Relaxed surfaces of Fe7Ti5O18 (P1)

Miller indices refer to the conventional cell with roughly a = 5.6 Å, b = 7.6 Å, c = 8.9 Å, alpha = 113.1°, beta = 105.3°, gamma = 96.1°. A slab's termination, or an adsorbate's site, needn't be the most stable one. Unless it was free, the lattice is the bulk crystal's, which may come from another functional.

A (001) slab (7 Fe, 18 O and 5 Ti atoms, net moment 20 μB), relaxed in r2SCAN+U with the first 10 atoms held:
30
Lattice="5.5443 0 0 -0.8065 7.4503 0 0 0 21.7336" pbc="T T F"
O 1.351 0.733 9.843
O 3.097 3.42 9.975
O 4.524 5.731 10.125
Fe 3.01 1.586 10.815
Fe -0.4 3.706 10.767
Ti 2.637 5.293 10.826
Ti 4.699 7.448 10.847
O 2.75 7.044 11.48
O 5.045 1.806 11.704
O 1.216 4.578 11.836
O 3.463 4.573 7.305
O 0.064 7.134 7.507
O 2.155 1.981 7.614
Fe -0.482 5.328 8.108
Ti 0.481 1.343 8.284
Ti 2.303 3.717 8.305
Fe 1.982 7.386 8.321
O 0.307 3.327 8.742
O 4.378 0.804 9.147
O 1.789 5.538 9.202
O 3.863 4.531 12.439
O -0.062 7.074 12.474
O 2.271 1.895 13.023
Fe 0.014 5.265 13.278
Ti 0.294 1.651 13.381
Fe 2.289 3.853 13.4
Fe 2.317 7.429 13.588
O 0.353 3.419 13.998
O 1.734 5.623 14.126
O 4.734 0.747 14.391

A (001) slab (7 Fe, 18 O and 5 Ti atoms, net moment 20 μB), relaxed in r2SCAN+U with the first 10 atoms held:
30
Lattice="5.5443 0 0 -0.8065 7.4503 0 0 0 21.7336" pbc="T T F"
O 1.351 0.733 8.621
O 3.097 3.42 8.753
O 4.524 5.731 8.903
Fe -0.4 3.706 9.545
Fe 3.01 1.586 9.593
Ti 2.637 5.293 9.605
Ti 4.699 7.448 9.625
O 2.75 7.044 10.258
O 5.045 1.806 10.482
O 1.216 4.578 10.614
O 3.42 4.589 6.062
O 0.049 7.143 6.275
O 2.187 1.962 6.411
Fe -0.516 5.338 6.849
Ti 0.482 1.35 7.057
Ti 2.292 3.709 7.078
Fe 1.979 7.384 7.106
O 0.305 3.346 7.436
O 4.386 0.807 7.931
O 1.791 5.542 7.987
O -0.063 7.079 11.25
O 3.838 4.55 11.261
O 2.268 1.886 11.809
Fe -0.012 5.252 12.035
Ti 0.297 1.636 12.172
Fe 2.27 3.858 12.197
Fe 2.311 7.414 12.372
O 0.347 3.403 12.774
O 1.696 5.622 12.91
O 4.724 0.741 13.174

A (001) slab (7 Fe, 18 O and 5 Ti atoms, net moment 20 μB), relaxed in r2SCAN+U with the first 10 atoms held:
30
Lattice="5.5443 0 0 -0.8065 7.4503 0 0 0 21.7336" pbc="T T F"
O 3.42 4.589 6.061
O 0.049 7.143 6.274
O 2.187 1.962 6.41
Fe -0.516 5.338 6.848
Ti 0.482 1.35 7.056
Ti 2.292 3.709 7.077
Fe 1.979 7.384 7.105
O 0.305 3.346 7.435
O 4.386 0.807 7.93
O 1.791 5.542 7.986
O 1.319 0.831 8.668
O 3.067 3.39 8.775
O 4.505 5.694 8.903
Fe 5.115 3.682 9.405
Ti 5.388 0.015 9.605
Ti 2.633 5.283 9.586
Fe 2.914 1.607 9.781
O 2.714 7.066 10.249
O 4.979 1.901 10.412
O 1.159 4.46 10.481
O -0.144 7.106 11.218
O 3.759 4.568 11.251
O 2.202 1.877 11.803
Fe -0.07 5.234 11.905
Ti 0.214 1.664 12.112
Fe 2.194 3.859 12.153
Fe 2.255 7.397 12.384
O 0.287 3.414 12.73
O 1.611 5.618 12.821
O 4.638 0.788 13.127

A (001) slab (7 Fe, 18 O and 5 Ti atoms, net moment 20 μB), relaxed in r2SCAN+U with the first 10 atoms held:
30
Lattice="5.5443 0 0 -0.8065 7.4503 0 0 0 21.7336" pbc="T T F"
O 4.724 0.741 6.061
O 1.696 5.622 6.325
O 0.347 3.403 6.461
Fe 2.311 7.414 6.863
Fe 2.27 3.858 7.038
Ti 0.297 1.636 7.063
Fe -0.012 5.252 7.2
O 2.268 1.886 7.425
O 3.838 4.55 7.974
O -0.063 7.079 7.985
O 1.224 4.49 8.683
O 5.056 1.889 8.761
O 2.785 7.061 8.95
Fe 3.007 1.611 9.417
Ti 2.687 5.272 9.626
Ti 4.648 7.44 9.587
Fe -0.355 3.699 9.759
O 4.576 5.688 10.301
O 3.142 3.388 10.406
O 1.389 0.852 10.486
O 1.867 5.535 11.237
O 4.46 0.779 11.269
O 0.378 3.352 11.795
Ti 0.56 1.367 12.087
Ti 2.383 3.683 12.116
Fe 2.032 7.414 12.065
Fe -0.433 5.345 12.373
O 2.269 1.952 12.781
O 0.145 7.152 12.87
O 3.519 4.553 13.129

A (001) slab with H added as an adsorbate (7 Fe, 1 H, 18 O and 5 Ti atoms, net moment 19 μB), relaxed in r2SCAN+U with the first 10 atoms held:
31
Lattice="5.5443 0 0 -0.8065 7.4503 0 0 0 21.7336" pbc="T T F"
O 4.724 0.741 6.061
O 1.696 5.622 6.325
O 0.347 3.403 6.461
Fe 2.311 7.414 6.863
Fe 2.27 3.858 7.038
Ti 0.297 1.636 7.063
Fe -0.012 5.252 7.2
O 2.268 1.886 7.425
O 3.838 4.55 7.974
O -0.063 7.079 7.985
O 5.059 1.816 8.833
O 1.335 4.366 8.81
O 2.847 7.084 9.054
Fe 2.938 1.66 9.259
Ti 0.039 0.003 9.522
Ti 2.83 5.267 9.538
Fe -0.199 3.655 9.846
O 4.636 5.764 10.384
O 3.396 3.314 10.486
O 1.387 0.903 10.575
O 1.94 5.413 11.21
O 0.632 3.292 11.912
Ti 2.571 3.729 12.091
Fe -0.024 5.273 12.271
Ti 1.059 1.221 12.353
O 4.719 0.771 12.635
Fe 2.68 6.602 12.714
H 4.035 1.467 12.828
O 2.555 2.092 13.012
O 0.741 7.001 12.992
O 3.654 4.864 13.062

A (001) slab with H added as an adsorbate (7 Fe, 1 H, 18 O and 5 Ti atoms, net moment 19 μB), relaxed in r2SCAN+U with the first 10 atoms held:
31
Lattice="5.5443 0 0 -0.8065 7.4503 0 0 0 21.7336" pbc="T T F"
O 4.724 0.741 6.061
O 1.696 5.622 6.325
O 0.347 3.403 6.461
Fe 2.311 7.414 6.863
Fe 2.27 3.858 7.038
Ti 0.297 1.636 7.063
Fe -0.012 5.252 7.2
O 2.268 1.886 7.425
O 3.838 4.55 7.974
O -0.063 7.079 7.985
O 5.046 1.829 8.815
O 1.452 4.234 8.874
O 2.82 7.079 9.108
Fe 2.883 1.622 9.37
Ti 4.731 7.424 9.518
Ti 2.835 5.207 9.566
Fe -0.198 3.579 9.848
O 4.671 5.675 10.33
O 1.281 0.876 10.607
O 3.358 3.223 10.561
O 1.936 5.409 11.267
O 0.626 3.259 11.882
Ti 2.558 3.711 12.129
Fe -0.039 5.326 12.272
Ti 1.011 1.239 12.408
O 4.702 0.789 12.826
Fe 2.69 6.594 12.763
H 4.006 1.479 12.988
O 0.76 7.024 13.013
O 2.494 2.116 13.106
O 3.705 4.877 13.051

A (001) slab with H added as an adsorbate (7 Fe, 1 H, 18 O and 5 Ti atoms, net moment 21 μB), relaxed in r2SCAN+U with the first 10 atoms held:
31
Lattice="5.5443 0 0 -0.8065 7.4503 0 0 0 21.7336" pbc="T T F"
O 4.724 0.741 6.061
O 1.696 5.622 6.325
O 0.347 3.403 6.461
Fe 2.311 7.414 6.863
Fe 2.27 3.858 7.038
Ti 0.297 1.636 7.063
Fe -0.012 5.252 7.2
O 2.268 1.886 7.425
O 3.838 4.55 7.974
O -0.063 7.079 7.985
O 5.07 1.831 8.813
O 1.17 4.597 8.802
O 2.838 7.013 9.013
Fe 2.976 1.614 9.216
Ti 2.757 5.186 9.492
Ti 4.692 7.399 9.589
Fe -0.363 3.673 9.675
O 4.624 5.692 10.34
O 3.226 3.365 10.401
O 1.541 0.777 10.515
O 4.634 0.76 11.382
O 1.928 5.479 11.425
O 0.534 3.277 11.626
Fe 2.181 7.377 11.942
Ti 0.698 1.501 11.99
Ti 2.618 3.703 12.116
Fe -0.131 5.244 12.225
O 2.343 1.969 12.844
O 0.269 7.117 13.05
O 3.889 4.427 13.084
H 0.457 7.172 13.991

A (001) slab with H added as an adsorbate (7 Fe, 1 H, 18 O and 5 Ti atoms, net moment 21 μB), relaxed in r2SCAN+U with the first 10 atoms held:
31
Lattice="5.5443 0 0 -0.8065 7.4503 0 0 0 21.7336" pbc="T T F"
O 4.724 0.741 6.061
O 1.696 5.622 6.325
O 0.347 3.403 6.461
Fe 2.311 7.414 6.863
Fe 2.27 3.858 7.038
Ti 0.297 1.636 7.063
Fe -0.012 5.252 7.2
O 2.268 1.886 7.425
O 3.838 4.55 7.974
O -0.063 7.079 7.985
O 5.064 1.829 8.812
O 1.168 4.599 8.796
O 2.834 7.018 9.016
Fe 2.971 1.617 9.216
Ti 2.748 5.19 9.498
Ti 4.689 7.401 9.587
Fe -0.378 3.681 9.654
O 4.626 5.697 10.336
O 3.22 3.365 10.405
O 1.532 0.785 10.52
O 4.615 0.764 11.409
O 1.936 5.479 11.409
O 0.518 3.29 11.575
Fe 2.168 7.376 11.948
Ti 0.681 1.528 11.98
Ti 2.604 3.717 12.114
Fe -0.146 5.248 12.222
O 2.278 2.013 12.891
O 0.305 7.099 13.034
O 3.89 4.421 13.082
H 0.445 7.157 13.984

A (001) slab with H added as an adsorbate (7 Fe, 1 H, 18 O and 5 Ti atoms, net moment 19 μB), relaxed in r2SCAN+U with the first 10 atoms held:
31
Lattice="5.5443 0 0 -0.8065 7.4503 0 0 0 21.7336" pbc="T T F"
O 4.724 0.741 6.061
O 1.696 5.622 6.325
O 0.347 3.403 6.461
Fe 2.311 7.414 6.863
Fe 2.27 3.858 7.038
Ti 0.297 1.636 7.063
Fe -0.012 5.252 7.2
O 2.268 1.886 7.425
O 3.838 4.55 7.974
O -0.063 7.079 7.985
O 5.089 1.836 8.821
O 1.336 4.37 8.822
O 2.855 7.037 9.006
Fe 3.017 1.668 9.24
Ti 2.843 5.235 9.514
Ti -0.8 7.438 9.549
Fe -0.209 3.671 9.835
O 4.671 5.722 10.35
O 1.547 0.873 10.532
O 3.374 3.383 10.476
O 1.972 5.469 11.299
O 4.593 0.78 11.408
O 0.606 3.267 11.915
Fe 2.152 7.352 11.994
Ti 0.644 1.328 12.073
Ti 2.582 3.815 12.093
Fe -0.209 5.349 12.343
O 0.331 7.163 12.927
O 2.495 1.974 12.995
O 3.738 4.536 13.177
H 2.738 1.899 13.922

A (001) slab with H added as an adsorbate (7 Fe, 1 H, 18 O and 5 Ti atoms, net moment 21 μB), relaxed in r2SCAN+U with the first 10 atoms held:
31
Lattice="5.5443 0 0 -0.8065 7.4503 0 0 0 21.7336" pbc="T T F"
O 4.724 0.741 6.061
O 1.696 5.622 6.325
O 0.347 3.403 6.461
Fe 2.311 7.414 6.863
Fe 2.27 3.858 7.038
Ti 0.297 1.636 7.063
Fe -0.012 5.252 7.2
O 2.268 1.886 7.425
O 3.838 4.55 7.974
O -0.063 7.079 7.985
O 5.077 1.838 8.812
O 1.152 4.549 8.815
O 2.834 7.04 8.981
Fe 2.987 1.656 9.222
Ti 2.763 5.218 9.447
Ti 4.693 7.427 9.571
Fe -0.308 3.684 9.826
O 3.264 3.399 10.419
O 4.609 5.744 10.372
O 1.503 0.869 10.528
O 1.921 5.493 11.293
O 4.547 0.8 11.358
O 0.54 3.282 11.919
Fe 2.098 7.365 11.954
Ti 0.597 1.332 12.067
Ti 2.509 3.84 12.065
Fe -0.28 5.352 12.349
O 2.469 1.958 12.942
O 0.243 7.173 12.925
O 3.676 4.518 13.17
H 2.703 1.899 13.872

A (001) slab with H added as an adsorbate (7 Fe, 1 H, 18 O and 5 Ti atoms, net moment 21 μB), relaxed in r2SCAN+U with the first 10 atoms held:
31
Lattice="5.5443 0 0 -0.8065 7.4503 0 0 0 21.7336" pbc="T T F"
O 4.724 0.741 6.061
O 1.696 5.622 6.325
O 0.347 3.403 6.461
Fe 2.311 7.414 6.863
Fe 2.27 3.858 7.038
Ti 0.297 1.636 7.063
Fe -0.012 5.252 7.2
O 2.268 1.886 7.425
O 3.838 4.55 7.974
O -0.063 7.079 7.985
O 5.08 1.827 8.824
O 1.155 4.585 8.806
O 2.848 7.022 9.006
Fe 2.977 1.608 9.215
Ti 2.753 5.201 9.476
Ti 4.709 7.419 9.592
Fe -0.368 3.673 9.711
O 4.62 5.693 10.331
O 3.191 3.361 10.391
O 1.595 0.725 10.52
O 4.694 0.731 11.417
O 1.929 5.464 11.398
O 0.412 3.215 11.722
Fe 2.297 7.342 12.042
Ti 0.845 1.227 12.12
Ti 2.613 3.76 12.099
Fe -0.144 5.552 12.246
H -0.367 3.403 12.313
O 2.379 2.084 12.834
O 4.029 4.392 12.969
O 0.49 7.168 13.064

A (001) slab with H added as an adsorbate (7 Fe, 1 H, 18 O and 5 Ti atoms, net moment 21 μB), relaxed in r2SCAN+U with the first 10 atoms held:
31
Lattice="5.5443 0 0 -0.8065 7.4503 0 0 0 21.7336" pbc="T T F"
O 4.724 0.741 6.061
O 1.696 5.622 6.325
O 0.347 3.403 6.461
Fe 2.311 7.414 6.863
Fe 2.27 3.858 7.038
Ti 0.297 1.636 7.063
Fe -0.012 5.252 7.2
O 2.268 1.886 7.425
O 3.838 4.55 7.974
O -0.063 7.079 7.985
O 5.078 1.838 8.833
O 1.155 4.577 8.82
O 2.828 7.027 8.978
Fe 2.961 1.606 9.219
Ti 2.75 5.214 9.483
Ti 4.686 7.428 9.561
Fe -0.357 3.706 9.765
O 4.629 5.711 10.331
O 3.21 3.325 10.398
O 1.511 0.767 10.527
O 4.601 0.625 11.429
O 2.142 5.489 11.371
O 0.43 3.273 11.832
Ti 0.715 1.29 12.121
Ti 2.555 3.686 12.08
Fe 2.045 7.366 12.052
H -0.304 3.685 12.385
Fe 4.429 6.018 12.352
O 2.387 1.958 12.761
O 3.932 4.309 13.044
O 0.211 7.201 13.088

A (001) slab with H added as an adsorbate (7 Fe, 1 H, 18 O and 5 Ti atoms, net moment 19 μB), relaxed in r2SCAN+U with the first 10 atoms held:
31
Lattice="5.5443 0 0 -0.8065 7.4503 0 0 0 21.7336" pbc="T T F"
O 4.724 0.741 6.061
O 1.696 5.622 6.325
O 0.347 3.403 6.461
Fe 2.311 7.414 6.863
Fe 2.27 3.858 7.038
Ti 0.297 1.636 7.063
Fe -0.012 5.252 7.2
O 2.268 1.886 7.425
O 3.838 4.55 7.974
O -0.063 7.079 7.985
O 5.078 1.823 8.839
O 1.341 4.381 8.813
O 2.858 7.037 9.037
Fe 2.991 1.666 9.237
Ti -0.786 7.429 9.538
Ti 2.833 5.227 9.566
Fe -0.24 3.689 9.779
O 4.694 5.717 10.349
O 1.519 0.89 10.522
O 3.38 3.353 10.478
O 1.988 5.448 11.316
O 4.593 0.586 11.586
O 0.529 3.315 11.853
H 4.231 7.254 11.994
Ti 2.632 3.748 12.146
Fe 1.995 7.333 12.073
Ti 0.838 1.492 12.153
Fe -0.142 5.25 12.365
O 2.44 1.959 12.872
O 0.218 7.109 12.916
O 3.782 4.514 13.183

A (001) slab with H added as an adsorbate (7 Fe, 1 H, 18 O and 5 Ti atoms, net moment 17 μB), relaxed in r2SCAN+U with the first 10 atoms held:
31
Lattice="5.5443 0 0 -0.8065 7.4503 0 0 0 21.7336" pbc="T T F"
O 4.724 0.741 6.061
O 1.696 5.622 6.325
O 0.347 3.403 6.461
Fe 2.311 7.414 6.863
Fe 2.27 3.858 7.038
Ti 0.297 1.636 7.063
Fe -0.012 5.252 7.2
O 2.268 1.886 7.425
O 3.838 4.55 7.974
O -0.063 7.079 7.985
O 5.058 1.828 8.829
O 1.177 4.565 8.825
O 2.837 7.043 9.006
Fe 2.965 1.661 9.216
Ti 2.757 5.233 9.522
Ti 4.709 7.414 9.554
Fe -0.326 3.7 9.763
O 3.283 3.392 10.429
O 4.654 5.737 10.359
O 1.468 0.89 10.493
O 2.002 5.527 11.357
O 4.55 0.562 11.52
O 0.508 3.327 11.862
H 4.157 7.22 11.926
Ti 0.781 1.484 12.125
Ti 2.585 3.783 12.12
Fe 1.925 7.425 12.064
Fe -0.154 5.271 12.361
O 2.444 1.907 12.766
O 0.167 7.133 12.897
O 3.779 4.461 13.165

A (001) slab with H added as an adsorbate (7 Fe, 1 H, 18 O and 5 Ti atoms, net moment 20.1 μB), relaxed in r2SCAN+U with the first 10 atoms held:
31
Lattice="5.5443 0 0 -0.8065 7.4503 0 0 0 21.7336" pbc="T T F"
O 3.42 4.589 6.061
O 0.049 7.143 6.274
O 2.187 1.962 6.41
Fe -0.516 5.338 6.848
Ti 0.482 1.35 7.056
Ti 2.292 3.709 7.077
Fe 1.979 7.384 7.105
O 0.305 3.346 7.435
O 4.386 0.807 7.93
O 1.791 5.542 7.986
O 1.33 0.824 8.664
O 3.105 3.394 8.754
O 4.538 5.692 8.901
Fe 5.117 3.738 9.459
Ti 2.619 5.271 9.599
Ti 4.627 7.437 9.623
Fe 2.989 1.587 9.661
O 2.736 7.067 10.247
O 5.006 1.915 10.411
O 1.179 4.499 10.481
O 3.755 4.507 11.163
O -0.143 7.101 11.242
O 2.227 1.776 11.752
Fe -0.108 5.202 11.927
Ti 0.243 1.652 12.115
Fe 2.261 3.732 12.094
Fe 3.121 0.087 12.303
O 0.387 3.4 12.758
O 1.778 5.712 12.987
O 4.703 0.808 13.198
H 1.656 5.656 13.94

A (001) slab with H added as an adsorbate (7 Fe, 1 H, 18 O and 5 Ti atoms, net moment 19 μB), relaxed in r2SCAN+U with the first 10 atoms held:
31
Lattice="5.5443 0 0 -0.8065 7.4503 0 0 0 21.7336" pbc="T T F"
O 4.724 0.741 6.061
O 1.696 5.622 6.325
O 0.347 3.403 6.461
Fe 2.311 7.414 6.863
Fe 2.27 3.858 7.038
Ti 0.297 1.636 7.063
Fe -0.012 5.252 7.2
O 2.268 1.886 7.425
O 3.838 4.55 7.974
O -0.063 7.079 7.985
O 5.09 1.829 8.819
O 1.324 4.399 8.828
O 2.858 7.027 9.009
Fe 3.017 1.624 9.224
Ti 2.827 5.24 9.542
Ti -0.79 7.435 9.561
Fe -0.257 3.67 9.765
O 4.681 5.692 10.338
O 3.322 3.334 10.437
O 1.57 0.812 10.515
O 4.657 0.787 11.394
O 2.06 5.468 11.355
O 0.584 3.319 11.858
Ti 2.513 3.62 12.044
Fe 2.225 7.379 12.018
Ti 0.75 1.267 12.107
Fe -0.074 5.305 12.233
O 2.479 1.978 12.841
O 0.351 7.1 12.934
O 3.772 4.533 13.246
H 4.017 4.007 14.014

A (001) slab with H added as an adsorbate (7 Fe, 1 H, 18 O and 5 Ti atoms, net moment 21 μB), relaxed in r2SCAN+U with the first 10 atoms held:
31
Lattice="5.5443 0 0 -0.8065 7.4503 0 0 0 21.7336" pbc="T T F"
O 4.724 0.741 6.061
O 1.696 5.622 6.325
O 0.347 3.403 6.461
Fe 2.311 7.414 6.863
Fe 2.27 3.858 7.038
Ti 0.297 1.636 7.063
Fe -0.012 5.252 7.2
O 2.268 1.886 7.425
O 3.838 4.55 7.974
O -0.063 7.079 7.985
O 5.073 1.841 8.817
O 1.148 4.587 8.809
O 2.84 7.034 8.99
Fe 2.969 1.604 9.213
Ti 2.736 5.223 9.478
Ti 4.7 7.415 9.587
Fe -0.383 3.672 9.709
O 4.62 5.692 10.344
O 3.168 3.341 10.383
O 1.52 0.798 10.516
O 2.006 5.486 11.339
O 4.6 0.788 11.37
O 0.492 3.334 11.82
Ti 2.407 3.66 12.004
Fe 2.173 7.379 12.007
Ti 0.703 1.278 12.106
Fe -0.155 5.319 12.243
O 2.385 2.011 12.831
O 0.298 7.108 12.93
O 3.695 4.537 13.221
H 3.931 3.976 13.967

A (001) slab with H added as an adsorbate (7 Fe, 1 H, 18 O and 5 Ti atoms, net moment 19 μB), relaxed in r2SCAN+U with the first 10 atoms held:
31
Lattice="5.5443 0 0 -0.8065 7.4503 0 0 0 21.7336" pbc="T T F"
O 3.42 4.589 6.061
O 0.049 7.143 6.274
O 2.187 1.962 6.41
Fe -0.516 5.338 6.848
Ti 0.482 1.35 7.056
Ti 2.292 3.709 7.077
Fe 1.979 7.384 7.105
O 0.305 3.346 7.435
O 4.386 0.807 7.93
O 1.791 5.542 7.986
O 1.332 0.832 8.665
O 3.097 3.392 8.74
O 4.527 5.731 8.896
Fe -0.396 3.69 9.351
Fe 3.022 1.59 9.638
Ti 2.648 5.277 9.593
Ti 4.643 7.445 9.648
O 2.732 7.058 10.261
O 4.995 1.859 10.441
O 1.185 4.466 10.478
O 3.724 4.462 11.148
O -0.11 7.127 11.28
O 2.225 1.833 11.748
Fe 2.187 3.759 12.022
Fe -0.157 5.233 11.96
Ti 0.214 1.64 12.132
Fe 3.081 0.102 12.284
O 0.392 3.397 12.775
O 1.871 5.666 12.969
O 4.65 0.817 13.208
H 1.714 5.606 13.917

A (001) slab with H added as an adsorbate (7 Fe, 1 H, 18 O and 5 Ti atoms, net moment 21 μB), relaxed in r2SCAN+U with the first 10 atoms held:
31
Lattice="5.5443 0 0 -0.8065 7.4503 0 0 0 21.7336" pbc="T T F"
O 3.42 4.589 6.061
O 0.049 7.143 6.274
O 2.187 1.962 6.41
Fe -0.516 5.338 6.848
Ti 0.482 1.35 7.056
Ti 2.292 3.709 7.077
Fe 1.979 7.384 7.105
O 0.305 3.346 7.435
O 4.386 0.807 7.93
O 1.791 5.542 7.986
O 1.32 0.825 8.667
O 3.066 3.394 8.784
O 4.512 5.689 8.891
Fe 5.121 3.7 9.418
Ti 2.618 5.272 9.591
Ti 4.596 7.436 9.608
Fe 2.938 1.59 9.742
O 2.725 7.059 10.262
O 4.996 1.912 10.429
O 1.154 4.551 10.495
O -0.172 7.058 11.213
O 3.788 4.596 11.256
O 2.216 1.725 11.769
Fe -0.061 5.17 11.871
Ti 0.286 1.674 12.1
Fe 2.338 3.71 12.169
Fe 3.212 0.037 12.355
O 0.386 3.427 12.754
O 1.558 5.804 13.029
O 4.755 0.812 13.198
H 1.476 5.683 13.979

A (001) slab (7 Fe, 18 O and 5 Ti atoms, net moment 20 μB), relaxed in r2SCAN+U with the first 10 atoms held:
30
Lattice="5.5443 0 0 -0.8065 7.4503 0 0 0 21.7336" pbc="T T F"
O 3.42 4.589 6.061
O 0.049 7.143 6.274
O 2.187 1.962 6.41
Fe -0.516 5.338 6.848
Ti 0.482 1.35 7.056
Ti 2.292 3.709 7.077
Fe 1.979 7.384 7.105
O 0.305 3.346 7.435
O 4.386 0.807 7.93
O 1.791 5.542 7.986
O 1.337 0.836 8.658
O 3.09 3.392 8.751
O 4.505 5.717 8.894
Fe -0.396 3.683 9.339
Ti 2.622 5.222 9.609
Ti 4.63 7.442 9.612
Fe 2.973 1.615 9.703
O 2.725 7.055 10.3
O 4.98 1.884 10.409
O 1.164 4.411 10.46
O 3.7 4.481 11.214
O -0.086 7.176 11.208
O 2.192 1.772 11.801
Fe -0.217 5.248 12.018
Ti 0.183 1.617 12.086
Fe 2.102 3.887 12.14
Fe 2.166 7.4 12.191
O 0.354 3.287 12.81
O 1.646 5.703 12.787
O 4.507 0.632 12.996
